Relaxed structures from a DFT study of an adatom of O on free-standing monolayer 1T-ZrSe2

They can include metastable forms and reference structures, such as a clean host or a free molecule. Learned potentials proposed many of the starting structures, and made any amorphous part.

A slab (OSe72Zr36, charge +2), relaxed in r2SCAN+rVV10:
109
Lattice="22.7573 0 0 -11.3786 19.7084 0 0 0 19" pbc="T T F"
Se 20.878 1.182 7.189
Se -7.53 17.579 7.243
Se 1.845 1.074 7.299
Se 5.691 1.11 7.296
Se 9.499 1.109 7.304
Se 13.305 1.103 7.296
Se 17.128 1.078 7.274
Se 0.008 4.404 7.292
Se 3.791 4.378 7.306
Se 7.597 4.385 7.318
Se 11.39 4.389 7.326
Se 15.181 4.384 7.304
Se 18.966 4.402 7.289
Se -1.891 7.668 7.316
Se 1.897 7.667 7.315
Se 5.694 7.662 7.327
Se 9.489 7.672 7.35
Se 13.276 7.672 7.34
Se 17.069 7.668 7.319
Se -3.793 10.944 7.304
Se 0.004 10.943 7.306
Se 3.795 10.949 7.315
Se 11.355 10.921 7.342
Se 15.16 10.951 7.334
Se -5.693 14.227 7.293
Se -1.887 14.232 7.282
Se 1.911 14.226 7.292
Se 5.703 14.211 7.302
Se 7.634 17.437 7.344
Se -3.772 17.544 7.271
Se 0.011 17.536 7.276
Se 3.799 17.523 7.277
Se 7.598 10.962 7.355
Se 13.227 14.234 7.384
Se 11.338 17.428 7.357
Se 9.509 14.4 7.528
Zr -9.367 16.533 8.75
Zr 15.221 0.002 8.841
Zr -1.896 3.291 8.834
Zr 1.876 3.269 8.837
Zr 17.098 3.254 8.839
Zr -5.632 16.434 8.839
Zr -1.862 16.431 8.833
Zr 1.928 16.428 8.844
Zr 5.722 16.431 8.834
Zr 7.72 19.654 8.83
Zr 7.597 0.012 8.866
Zr 11.402 0.001 8.862
Zr 3.783 0.061 8.862
Zr 5.69 3.298 8.869
Zr 9.497 3.283 8.89
Zr 13.298 3.277 8.877
Zr -3.788 6.575 8.885
Zr 0.004 6.571 8.893
Zr 3.784 6.574 8.88
Zr 7.576 6.563 8.893
Zr 11.385 6.561 8.915
Zr 15.192 6.552 8.888
Zr 9.446 9.826 8.949
Zr 13.304 9.828 8.929
Zr -5.679 9.865 8.881
Zr -1.887 9.856 8.879
Zr 1.902 9.858 8.884
Zr 5.682 9.874 8.883
Zr 11.319 13.026 8.857
Zr -3.785 13.143 8.854
Zr 0.007 13.145 8.858
Zr -7.588 13.157 8.902
Zr 3.797 13.152 8.888
Zr 7.587 13.182 8.918
Zr 11.229 19.667 8.86
Zr 9.507 16.632 9.268
O 9.468 18.757 9.531
Se -0.027 2.145 10.411
Se 18.996 2.146 10.403
Se 3.775 2.2 10.438
Se 7.583 2.192 10.44
Se 11.397 2.185 10.443
Se 15.206 2.182 10.425
Se -1.895 5.462 10.437
Se 1.893 5.455 10.438
Se 17.079 5.453 10.438
Se -3.79 8.766 10.449
Se -5.672 12.058 10.444
Se -1.893 12.061 10.43
Se 1.889 12.054 10.442
Se -3.778 15.346 10.412
Se 0 15.344 10.413
Se 3.775 15.346 10.427
Se -7.542 15.38 10.403
Se -9.526 18.623 10.391
Se -5.69 18.627 10.409
Se -1.881 18.616 10.419
Se 1.931 18.622 10.413
Se 5.77 18.644 10.404
Se 5.682 5.469 10.454
Se 9.481 5.467 10.465
Se 13.294 5.462 10.459
Se 11.384 8.75 10.484
Se -0.001 8.767 10.453
Se 3.786 8.757 10.452
Se 7.561 8.751 10.483
Se 15.189 8.758 10.469
Se 5.672 12.039 10.467
Se 9.481 12.042 10.504
Se 13.276 12.049 10.465
Se 7.432 15.308 10.509
Se 11.681 15.279 10.579
Se 10.25 16.614 11.811

A slab (OSe72Zr36, charge +2), relaxed in r2SCAN+rVV10:
109
Lattice="22.7573 0 0 -11.3786 19.7084 0 0 0 19" pbc="T T F"
Se 1.999 1.14 7.449
Se 11.521 17.43 7.439
Se 0.044 4.412 7.469
Se -3.753 10.948 7.544
Se -5.627 14.241 7.512
Se 13.299 14.185 7.531
Se -7.474 17.538 7.47
Se 20.761 0.954 7.575
Se 5.778 1.159 7.572
Se 3.835 4.436 7.609
Se 18.822 4.393 7.592
Se -1.865 7.671 7.566
Se 17.025 7.672 7.592
Se 15.166 10.934 7.557
Se 0.053 10.965 7.623
Se -1.827 14.265 7.588
Se -3.707 17.569 7.564
Se 9.57 1.156 7.692
Se 7.619 4.441 7.697
Se 15.05 4.41 7.682
Se 1.919 7.673 7.654
Se 5.709 7.717 7.737
Se 9.469 7.707 7.749
Se 13.222 7.673 7.656
Se 11.341 10.942 7.66
Se 3.83 10.966 7.736
Se 1.956 14.296 7.714
Se 0.074 17.586 7.703
Se 11.389 4.408 7.762
Se 7.577 10.981 7.778
Se 9.446 14.302 7.794
Se 13.43 1.099 7.909
Se 5.703 14.308 7.86
Se 7.566 17.349 7.941
Se 3.848 17.682 7.957
Se 17.482 1.072 8.497
Zr -1.814 3.259 8.847
Zr -11.352 19.681 8.938
Zr -9.295 16.429 9.026
Zr 3.828 0.021 9.055
Zr 1.937 3.259 9.079
Zr -3.751 6.607 9.091
Zr -5.651 9.885 9.104
Zr -1.883 9.869 9.139
Zr -7.521 13.143 9.069
Zr -3.761 13.155 9.095
Zr -5.602 16.439 9.077
Zr 7.59 0.023 9.17
Zr 5.709 3.304 9.196
Zr 0.008 6.574 9.179
Zr 3.781 6.563 9.247
Zr 15.099 6.734 9.215
Zr 1.898 9.859 9.236
Zr 13.274 9.927 9.18
Zr -0.002 13.136 9.195
Zr 11.444 13.156 9.184
Zr -1.872 16.444 9.172
Zr 11.346 0.037 9.302
Zr 9.46 3.325 9.296
Zr 16.865 3.621 9.267
Zr 7.572 6.598 9.316
Zr 11.348 6.602 9.315
Zr 9.506 9.862 9.342
Zr 3.775 13.126 9.312
Zr 7.605 13.068 9.325
Zr 1.856 16.424 9.315
Zr 9.849 16.494 9.25
Zr 13.198 3.328 9.42
Zr 5.671 9.838 9.359
Zr 5.546 16.39 9.541
Zr 15.071 0.017 9.727
Zr 7.986 19.087 9.747
O 9.957 18.608 9.898
Se 18.778 1.981 10.4
Se -0.073 2.146 10.555
Se -1.927 5.331 10.609
Se -7.501 15.337 10.641
Se -9.439 18.628 10.576
Se 3.755 2.165 10.681
Se 1.861 5.413 10.72
Se -0.038 8.723 10.744
Se -3.78 8.769 10.689
Se -1.909 12.044 10.715
Se -5.651 12.067 10.666
Se 13.371 12.079 10.729
Se -3.783 15.326 10.69
Se 11.641 15.311 10.745
Se -5.678 18.613 10.666
Se 7.549 2.183 10.789
Se 5.661 5.455 10.817
Se 17.098 5.621 10.816
Se 3.755 8.749 10.848
Se 11.437 8.827 10.841
Se 15.218 8.84 10.757
Se 1.845 12.023 10.818
Se 9.567 12.096 10.846
Se -0.053 15.319 10.803
Se -1.919 18.608 10.785
Se 11.322 2.21 10.908
Se 9.476 5.5 10.876
Se 13.29 5.592 10.864
Se 7.595 8.774 10.895
Se 5.691 12.072 10.913
Se 15.158 2.384 10.985
Se 3.632 15.263 10.966
Se 1.78 18.585 11.031
Se 5.669 18.525 11.13
Se 7.18 15.092 11.363
Se 8.622 16.952 11.561

A slab (OSe72Zr36, charge +2, net moment 2 μB), relaxed in r2SCAN+rVV10:
109
Lattice="22.7573 0 0 -11.3786 19.7084 0 0 0 19" pbc="T T F"
Se 20.86 1.073 7.167
Se 2.041 1.179 7.183
Se 16.919 1.181 7.179
Se 0.039 4.394 7.241
Se 18.922 4.396 7.24
Se 9.482 14.068 7.188
Se 5.697 14.194 7.248
Se 3.759 17.547 7.245
Se 7.601 17.53 7.169
Se 11.363 17.528 7.17
Se 5.723 1.13 7.346
Se 13.236 1.131 7.343
Se 3.84 4.395 7.342
Se 15.12 4.396 7.342
Se -1.899 7.667 7.254
Se 1.93 7.659 7.302
Se 17.03 7.66 7.304
Se -3.805 10.947 7.27
Se 0.007 10.947 7.268
Se 3.817 10.926 7.305
Se 7.597 10.904 7.347
Se 11.365 10.904 7.35
Se 15.144 10.927 7.31
Se -5.693 14.236 7.264
Se -1.9 14.247 7.271
Se 1.895 14.236 7.258
Se 13.265 14.194 7.253
Se -7.555 17.546 7.251
Se -3.786 17.553 7.309
Se -0.013 17.554 7.307
Se 9.479 1.129 7.375
Se 7.599 4.391 7.413
Se 11.36 4.391 7.413
Se 5.717 7.651 7.374
Se 9.48 7.651 7.415
Se 13.244 7.653 7.375
Zr 0.171 0.1 8.566
Zr 18.789 0.102 8.563
Zr 9.48 16.228 8.568
Zr -1.899 3.304 8.731
Zr -9.47 16.417 8.743
Zr 5.671 16.419 8.738
Zr -3.788 6.587 8.82
Zr -0.009 6.588 8.818
Zr -1.898 9.863 8.826
Zr -7.57 13.14 8.831
Zr -3.789 13.137 8.831
Zr -0.007 13.137 8.829
Zr 3.775 13.14 8.824
Zr -5.682 16.411 8.831
Zr 1.883 16.411 8.824
Zr 7.6 0 8.924
Zr 11.359 0 8.922
Zr 1.921 3.345 8.871
Zr 17.039 3.345 8.869
Zr 3.799 6.587 8.919
Zr 15.162 6.587 8.92
Zr 5.678 9.842 8.923
Zr 13.283 9.842 8.926
Zr -5.684 9.86 8.854
Zr 1.888 9.86 8.85
Zr 7.547 13.089 8.877
Zr 11.414 13.089 8.881
Zr -1.899 16.417 8.855
Zr -7.525 19.705 8.876
Zr 3.725 19.705 8.873
Zr 5.703 3.295 8.967
Zr 9.48 3.291 8.993
Zr 13.258 3.296 8.966
Zr 7.589 6.568 8.994
Zr 11.372 6.569 8.994
Zr 9.481 9.839 8.972
Se 9.478 18.622 10.175
Se -0.032 2.116 10.294
Se 18.992 2.116 10.293
Se 7.636 15.395 10.298
Se 11.323 15.396 10.302
Se -9.566 18.63 10.301
Se 5.768 18.63 10.296
Se 15.205 2.172 10.449
Se -1.898 5.431 10.36
Se 1.855 5.473 10.44
Se 17.105 5.472 10.44
Se -3.78 8.753 10.402
Se -0.015 8.753 10.4
Se -1.897 12.044 10.397
Se -5.689 12.059 10.408
Se 1.893 12.059 10.403
Se 5.671 12.081 10.446
Se -3.805 15.321 10.408
Se 0.011 15.322 10.405
Se -7.626 15.353 10.373
Se 3.829 15.353 10.366
Se -5.714 18.586 10.447
Se 1.917 18.585 10.443
Se 3.755 2.173 10.452
Se 7.574 2.166 10.525
Se 11.387 2.166 10.524
Se 5.658 5.481 10.523
Se 13.302 5.48 10.523
Se 3.762 8.776 10.468
Se 7.565 8.782 10.526
Se 11.394 8.782 10.528
Se 15.198 8.775 10.471
Se 9.479 12.086 10.457
Se 13.289 12.081 10.45
Se -1.898 18.584 10.471
Se 9.48 5.476 10.561
O 9.485 18.617 11.833

A slab (OSe72Zr36), relaxed in r2SCAN+rVV10:
109
Lattice="22.7573 0 0 -11.3786 19.7084 0 0 0 19" pbc="T T F"
Se 20.863 1.108 7.136
Se 7.577 17.515 7.136
Se 11.39 17.516 7.136
Se 1.987 1.149 7.192
Se 16.981 1.148 7.191
Se 0.019 4.396 7.237
Se 18.949 4.396 7.237
Se 9.484 14.129 7.191
Se 5.686 14.213 7.238
Se 13.281 14.214 7.237
Se -7.563 17.526 7.237
Se 3.773 17.526 7.237
Se 5.713 1.109 7.285
Se 9.484 1.108 7.303
Se 13.255 1.109 7.285
Se 3.816 4.394 7.286
Se 7.595 4.386 7.315
Se 11.372 4.386 7.315
Se 15.151 4.394 7.285
Se -1.894 7.672 7.264
Se 1.911 7.668 7.282
Se 5.701 7.66 7.305
Se 9.484 7.656 7.315
Se 13.267 7.66 7.304
Se 17.057 7.669 7.281
Se -3.793 10.948 7.279
Se 0.004 10.948 7.28
Se 3.799 10.938 7.282
Se 7.587 10.925 7.286
Se 11.381 10.925 7.286
Se 15.169 10.938 7.281
Se -5.681 14.231 7.263
Se -1.895 14.238 7.279
Se 1.892 14.231 7.264
Se -3.782 17.53 7.28
Se -0.007 17.53 7.281
Zr 0.061 0.032 8.622
Zr 18.908 0.037 8.623
Zr 9.483 16.358 8.616
Zr -1.891 3.28 8.768
Zr 1.898 3.294 8.828
Zr 17.072 3.296 8.826
Zr -3.788 6.569 8.822
Zr 0 6.57 8.823
Zr -5.687 9.853 8.849
Zr -1.895 9.856 8.841
Zr 1.899 9.855 8.85
Zr -7.581 13.139 8.821
Zr -3.79 13.139 8.84
Zr 0.002 13.139 8.841
Zr 3.795 13.141 8.822
Zr 7.58 13.138 8.828
Zr 11.389 13.138 8.828
Zr -9.479 16.423 8.771
Zr -5.686 16.424 8.821
Zr -1.894 16.426 8.848
Zr 1.899 16.423 8.822
Zr 5.692 16.426 8.769
Zr -7.577 19.703 8.826
Zr 3.789 19.704 8.827
Zr 7.589 0.004 8.86
Zr 11.38 0.004 8.861
Zr 5.692 3.286 8.865
Zr 9.485 3.287 8.885
Zr 13.278 3.286 8.865
Zr 3.797 6.571 8.861
Zr 7.588 6.57 8.885
Zr 11.38 6.57 8.885
Zr 15.17 6.571 8.86
Zr 5.693 9.854 8.862
Zr 9.484 9.855 8.865
Zr 13.274 9.854 8.861
Se 9.485 18.612 10.197
Se -0.023 2.131 10.31
Se 18.989 2.131 10.309
Se 7.628 15.381 10.307
Se 11.339 15.379 10.307
Se -9.543 18.625 10.309
Se 5.754 18.625 10.309
Se 3.775 2.179 10.399
Se 7.58 2.184 10.436
Se 11.387 2.184 10.436
Se 15.193 2.18 10.399
Se -1.895 5.444 10.366
Se 1.882 5.464 10.401
Se 5.682 5.473 10.437
Se 13.286 5.473 10.436
Se 17.086 5.464 10.4
Se -3.788 8.751 10.401
Se -0.002 8.75 10.402
Se 3.79 8.763 10.423
Se 7.586 8.77 10.437
Se 11.383 8.77 10.437
Se 15.178 8.763 10.422
Se -1.895 12.045 10.405
Se -5.695 12.054 10.401
Se 1.905 12.054 10.402
Se 5.693 12.065 10.402
Se 9.484 12.068 10.4
Se 13.275 12.064 10.4
Se -7.611 15.346 10.367
Se -3.802 15.331 10.401
Se 0.012 15.332 10.402
Se 3.822 15.346 10.367
Se -5.705 18.606 10.4
Se -1.895 18.609 10.421
Se 1.916 18.607 10.4
Se 9.484 5.476 10.451
O 9.48 18.617 11.864

A slab (OSe72Zr36, net moment 2 μB), relaxed in r2SCAN+rVV10:
109
Lattice="22.7573 0 0 -11.3786 19.7084 0 0 0 19" pbc="T T F"
Se 20.865 1.112 7.153
Se 1.999 1.171 7.162
Se 16.975 1.157 7.168
Se 0.027 4.406 7.227
Se 18.938 4.401 7.231
Se -1.896 7.675 7.245
Se 9.475 14.101 7.163
Se -5.689 14.235 7.238
Se 1.893 14.233 7.242
Se 5.687 14.205 7.227
Se 13.267 14.213 7.226
Se -7.573 17.538 7.226
Se 3.774 17.536 7.231
Se 7.596 17.516 7.176
Se 11.344 17.535 7.203
Se 5.712 1.117 7.28
Se 9.487 1.112 7.295
Se 13.264 1.113 7.29
Se 3.828 4.399 7.282
Se 7.6 4.383 7.318
Se 11.378 4.38 7.323
Se 15.15 4.387 7.291
Se 9.486 7.646 7.316
Se 1.914 7.67 7.272
Se 5.705 7.655 7.293
Se 13.265 7.653 7.295
Se 17.051 7.667 7.273
Se 3.8 10.935 7.271
Se 7.587 10.907 7.279
Se 11.376 10.912 7.278
Se 15.161 10.937 7.268
Se -3.797 10.951 7.259
Se 0.004 10.95 7.262
Se -1.897 14.24 7.258
Se -3.787 17.537 7.267
Se -0.006 17.536 7.27
Zr 0.129 0.107 8.617
Zr 18.846 0.084 8.593
Zr 9.466 16.243 8.635
Zr -1.895 3.3 8.743
Zr -9.486 16.426 8.747
Zr 5.684 16.421 8.748
Zr 3.834 0.004 8.829
Zr 1.915 3.334 8.828
Zr 17.058 3.329 8.846
Zr -3.785 6.582 8.811
Zr -0.002 6.582 8.812
Zr -5.687 9.86 8.831
Zr -1.897 9.862 8.825
Zr 1.894 9.859 8.836
Zr -7.583 13.142 8.803
Zr -3.793 13.142 8.821
Zr -0.003 13.14 8.823
Zr 3.787 13.138 8.81
Zr 7.559 13.095 8.824
Zr 11.399 13.097 8.825
Zr -5.691 16.42 8.801
Zr -1.898 16.422 8.826
Zr 1.895 16.414 8.807
Zr 3.756 19.703 8.845
Zr 7.597 0.004 8.854
Zr 11.371 0.001 8.857
Zr 5.698 3.296 8.875
Zr 9.485 3.29 8.896
Zr 13.271 3.291 8.887
Zr 3.8 6.582 8.857
Zr 7.59 6.567 8.89
Zr 11.377 6.567 8.894
Zr 15.168 6.58 8.86
Zr 5.684 9.842 8.856
Zr 9.48 9.84 8.871
Zr 13.28 9.843 8.856
Se 9.514 18.578 10.176
Se 18.995 2.129 10.299
Se -0.013 2.157 10.307
Se 7.608 15.348 10.313
Se 11.344 15.356 10.309
Se -9.541 18.635 10.301
Se 5.767 18.627 10.297
Se 3.779 2.186 10.398
Se 7.582 2.177 10.44
Se 11.387 2.174 10.445
Se 15.196 2.179 10.41
Se -1.895 5.448 10.357
Se 1.88 5.477 10.409
Se 5.679 5.477 10.441
Se 13.293 5.477 10.446
Se 17.092 5.475 10.414
Se -3.789 8.759 10.389
Se -0.006 8.759 10.391
Se 3.781 8.768 10.42
Se 7.58 8.766 10.439
Se 11.388 8.768 10.439
Se 15.185 8.769 10.418
Se -5.697 12.058 10.384
Se -1.9 12.051 10.393
Se 1.899 12.056 10.389
Se 5.682 12.058 10.407
Se 9.481 12.052 10.396
Se 13.28 12.063 10.404
Se -7.619 15.35 10.352
Se -3.806 15.334 10.382
Se 0.007 15.332 10.385
Se 3.821 15.345 10.356
Se -5.707 18.602 10.403
Se -1.897 18.599 10.414
Se 1.914 18.597 10.411
Se 9.484 5.474 10.466
O 9.424 18.663 11.847

A slab (OSe72Zr36, charge +1, net moment 1 μB), relaxed in r2SCAN+rVV10:
109
Lattice="22.7573 0 0 -11.3786 19.7084 0 0 0 19" pbc="T T F"
Se 20.863 1.104 7.161
Se 2.016 1.182 7.179
Se 16.961 1.16 7.19
Se 0.028 4.406 7.242
Se 18.933 4.398 7.248
Se 9.469 14.086 7.181
Se 5.683 14.198 7.243
Se 13.263 14.21 7.236
Se -7.572 17.542 7.235
Se 3.765 17.538 7.248
Se 7.587 17.515 7.169
Se 11.333 17.543 7.206
Se 5.72 1.122 7.301
Se 9.488 1.116 7.327
Se 13.259 1.115 7.316
Se 3.832 4.404 7.306
Se 7.603 4.386 7.35
Se 15.147 4.386 7.317
Se 9.486 7.645 7.35
Se 13.261 7.649 7.328
Se -1.898 7.674 7.264
Se 1.917 7.669 7.294
Se 5.707 7.654 7.329
Se 17.046 7.664 7.292
Se -3.799 10.95 7.274
Se 0.001 10.949 7.279
Se 3.8 10.931 7.293
Se 7.585 10.902 7.305
Se 11.373 10.907 7.301
Se 15.156 10.933 7.285
Se -5.69 14.235 7.253
Se -1.899 14.239 7.273
Se 1.889 14.232 7.263
Se -3.787 17.542 7.284
Se -0.009 17.54 7.29
Se 11.376 4.381 7.356
Zr 0.139 0.116 8.607
Zr 18.836 0.079 8.583
Zr 9.454 16.24 8.616
Zr 13.269 16.427 8.75
Zr 3.839 0.004 8.841
Zr -1.895 3.302 8.754
Zr 1.92 3.342 8.847
Zr -3.785 6.584 8.824
Zr -0.005 6.586 8.826
Zr -5.687 9.861 8.844
Zr -1.899 9.864 8.841
Zr -7.582 13.144 8.811
Zr -3.795 13.141 8.834
Zr -0.008 13.138 8.84
Zr 3.779 13.138 8.825
Zr 7.549 13.089 8.845
Zr 11.399 13.095 8.84
Zr -5.692 16.418 8.81
Zr -1.901 16.42 8.842
Zr 1.888 16.411 8.823
Zr 5.677 16.418 8.756
Zr 7.596 0.003 8.878
Zr 11.364 0 8.883
Zr 5.701 3.296 8.903
Zr 9.484 3.289 8.928
Zr 13.268 3.29 8.917
Zr 17.055 3.333 8.867
Zr 3.8 6.585 8.884
Zr 7.59 6.567 8.925
Zr 11.375 6.566 8.928
Zr 15.165 6.583 8.885
Zr 5.68 9.84 8.884
Zr 9.479 9.838 8.902
Zr 13.279 9.844 8.879
Zr 1.89 9.86 8.853
Zr 3.746 19.698 8.867
Se 9.534 18.582 10.174
Se 18.996 2.115 10.302
Se -0.015 2.151 10.312
Se 7.612 15.358 10.315
Se 11.332 15.367 10.305
Se -9.544 18.637 10.302
Se 5.772 18.627 10.301
Se 3.774 2.183 10.415
Se 15.2 2.174 10.431
Se -1.897 5.445 10.37
Se 1.875 5.478 10.422
Se 17.095 5.474 10.427
Se -3.791 8.758 10.404
Se -0.011 8.757 10.407
Se 3.777 8.769 10.445
Se 15.185 8.77 10.439
Se -5.701 12.061 10.396
Se -1.904 12.05 10.405
Se 1.894 12.057 10.407
Se 5.677 12.062 10.422
Se 9.48 12.062 10.415
Se 13.279 12.069 10.412
Se -3.812 15.333 10.395
Se 0.004 15.33 10.402
Se 3.819 15.345 10.369
Se -7.624 15.352 10.357
Se -5.71 18.599 10.411
Se -1.899 18.598 10.437
Se 1.912 18.592 10.425
Se 7.58 2.175 10.467
Se 11.386 2.172 10.474
Se 5.676 5.477 10.47
Se 9.484 5.473 10.494
Se 13.295 5.477 10.474
Se 7.577 8.769 10.47
Se 11.389 8.771 10.467
O 9.397 18.679 11.839

A slab (OSe72Zr36, charge +2, net moment 2 μB), relaxed in HSE06:
109
Lattice="22.7534 0 0 -11.3767 19.705 0 0 0 19" pbc="T T F"
Se 2.072 1.194 7.15
Se 20.858 1.051 7.187
Se 16.892 1.194 7.151
Se 0.045 4.398 7.238
Se 18.919 4.398 7.238
Se 9.482 14.03 7.154
Se 5.696 14.183 7.244
Se 13.268 14.182 7.242
Se -7.544 17.543 7.24
Se 3.756 17.543 7.242
Se 7.623 17.535 7.19
Se 11.341 17.535 7.189
Se 5.734 1.132 7.339
Se 13.23 1.132 7.34
Se 3.849 4.398 7.339
Se 15.115 4.398 7.339
Se -1.894 7.67 7.261
Se 1.933 7.659 7.309
Se 17.032 7.659 7.308
Se -3.797 10.943 7.282
Se 0.008 10.944 7.283
Se 3.816 10.92 7.312
Se 7.597 10.89 7.343
Se 11.367 10.89 7.342
Se 15.149 10.919 7.31
Se -5.681 14.227 7.263
Se -1.894 14.238 7.283
Se 1.893 14.227 7.265
Se -3.777 17.547 7.31
Se -0.011 17.547 7.311
Se 9.482 1.128 7.373
Se 7.603 4.389 7.413
Se 11.361 4.388 7.413
Se 5.719 7.647 7.373
Se 9.482 7.644 7.414
Se 13.245 7.646 7.373
Zr 0.234 0.133 8.527
Zr 18.73 0.134 8.528
Zr 9.483 16.151 8.531
Zr -1.894 3.306 8.715
Zr -9.458 16.409 8.717
Zr 5.67 16.409 8.72
Zr -3.781 6.588 8.818
Zr -0.008 6.588 8.818
Zr -1.894 9.861 8.841
Zr -7.56 13.133 8.82
Zr -3.783 13.132 8.842
Zr -0.006 13.132 8.843
Zr 3.771 13.134 8.823
Zr -5.673 16.402 8.82
Zr 1.885 16.402 8.822
Zr 7.612 -0.002 8.918
Zr 11.352 -0.002 8.919
Zr 1.94 3.366 8.863
Zr 17.024 3.367 8.863
Zr 3.805 6.591 8.918
Zr 15.159 6.591 8.918
Zr 5.676 9.83 8.921
Zr 13.288 9.83 8.919
Zr -5.676 9.857 8.855
Zr 1.888 9.858 8.857
Zr 7.536 13.058 8.869
Zr 11.429 13.058 8.869
Zr -1.894 16.409 8.857
Zr -7.49 19.7 8.865
Zr 3.701 19.7 8.867
Zr 5.712 3.297 8.967
Zr 9.482 3.292 8.992
Zr 13.252 3.297 8.968
Zr 7.593 6.564 8.992
Zr 11.371 6.564 8.992
Zr 9.482 9.826 8.97
Se 9.482 18.612 10.216
Se -0.019 2.108 10.268
Se 18.984 2.109 10.269
Se 7.647 15.384 10.274
Se 11.319 15.385 10.272
Se -9.56 18.633 10.27
Se 5.771 18.634 10.272
Se 3.76 2.17 10.436
Se 15.204 2.171 10.437
Se -1.895 5.42 10.352
Se 1.86 5.47 10.437
Se 17.104 5.47 10.437
Se -3.779 8.746 10.405
Se -0.01 8.745 10.405
Se -1.895 12.041 10.408
Se -5.69 12.056 10.406
Se 1.901 12.056 10.408
Se 5.674 12.074 10.442
Se 9.483 12.079 10.44
Se 13.291 12.074 10.44
Se -3.806 15.321 10.406
Se 0.016 15.321 10.407
Se -7.628 15.352 10.354
Se 3.839 15.352 10.357
Se -5.708 18.579 10.438
Se 1.919 18.58 10.44
Se 7.578 2.163 10.519
Se 11.386 2.163 10.52
Se 5.663 5.479 10.519
Se 13.302 5.479 10.519
Se 3.768 8.771 10.47
Se 7.567 8.776 10.521
Se 11.398 8.777 10.521
Se 15.197 8.772 10.468
Se -1.895 18.58 10.469
Se 9.482 5.473 10.558
O 9.485 18.614 11.85

A slab (OSe72Zr36), relaxed in HSE06:
109
Lattice="22.7534 0 0 -11.3767 19.705 0 0 0 19" pbc="T T F"
Se 20.857 1.1 7.139
Se 7.58 17.514 7.139
Se 11.38 17.514 7.139
Se 1.979 1.143 7.184
Se 16.982 1.143 7.183
Se 0.015 4.392 7.222
Se 18.945 4.392 7.221
Se -1.896 7.669 7.244
Se 9.48 14.135 7.184
Se -5.683 14.229 7.243
Se 1.891 14.229 7.243
Se 5.685 14.212 7.221
Se 13.275 14.213 7.221
Se -7.566 17.523 7.221
Se 3.773 17.523 7.221
Se 5.708 1.106 7.265
Se 9.48 1.106 7.28
Se 13.252 1.106 7.265
Se 3.811 4.391 7.265
Se 7.591 4.384 7.29
Se 11.369 4.384 7.29
Se 15.149 4.391 7.265
Se 1.908 7.665 7.26
Se 5.697 7.658 7.28
Se 9.48 7.655 7.29
Se 13.264 7.658 7.28
Se 17.053 7.666 7.259
Se -3.795 10.946 7.256
Se 0.002 10.946 7.257
Se 3.796 10.936 7.259
Se 7.583 10.925 7.265
Se 11.377 10.925 7.265
Se 15.164 10.936 7.259
Se -1.896 14.235 7.256
Se -3.785 17.526 7.259
Se -0.008 17.526 7.259
Zr 0.059 0.033 8.629
Zr 18.902 0.036 8.629
Zr 9.48 16.355 8.627
Zr 7.586 0.004 8.835
Zr 11.375 0.004 8.835
Zr -1.894 3.282 8.754
Zr 1.896 3.295 8.809
Zr 5.689 3.285 8.84
Zr 13.273 3.285 8.839
Zr 17.066 3.296 8.808
Zr -3.79 6.568 8.799
Zr -0.002 6.569 8.8
Zr 3.795 6.569 8.836
Zr 15.165 6.569 8.835
Zr -5.689 9.851 8.823
Zr -1.896 9.854 8.816
Zr 1.897 9.852 8.823
Zr 5.69 9.851 8.835
Zr 9.48 9.852 8.839
Zr 13.27 9.851 8.835
Zr -7.582 13.136 8.799
Zr -3.791 13.136 8.815
Zr -0.001 13.136 8.815
Zr 3.791 13.138 8.799
Zr 7.576 13.133 8.809
Zr 11.385 13.133 8.809
Zr -9.48 16.419 8.756
Zr -5.688 16.42 8.799
Zr -1.896 16.422 8.823
Zr 1.896 16.42 8.799
Zr 5.689 16.422 8.755
Zr -7.576 19.699 8.808
Zr 3.783 19.7 8.808
Zr 9.481 3.286 8.856
Zr 7.585 6.568 8.857
Zr 11.375 6.568 8.856
Se 9.481 18.609 10.2
Se -0.021 2.14 10.296
Se 18.981 2.14 10.295
Se -1.897 5.447 10.344
Se -7.608 15.34 10.344
Se 3.815 15.34 10.344
Se 7.617 15.369 10.295
Se 11.343 15.368 10.295
Se -9.533 18.619 10.295
Se 5.74 18.619 10.295
Se 3.776 2.181 10.376
Se 7.578 2.184 10.407
Se 11.382 2.184 10.407
Se 15.184 2.181 10.375
Se 1.882 5.466 10.376
Se 5.68 5.472 10.407
Se 9.48 5.474 10.419
Se 13.28 5.472 10.407
Se 17.079 5.466 10.376
Se -3.789 8.75 10.374
Se -0.004 8.75 10.374
Se 3.787 8.761 10.394
Se 7.582 8.766 10.407
Se 11.379 8.766 10.407
Se 15.174 8.761 10.393
Se -1.896 12.042 10.377
Se 1.901 12.05 10.374
Se -5.694 12.05 10.374
Se 5.687 12.059 10.376
Se 9.48 12.061 10.376
Se 13.273 12.058 10.376
Se -3.802 15.327 10.374
Se 0.009 15.327 10.374
Se -5.702 18.602 10.376
Se -1.896 18.605 10.393
Se 1.91 18.602 10.376
O 9.479 18.609 11.861
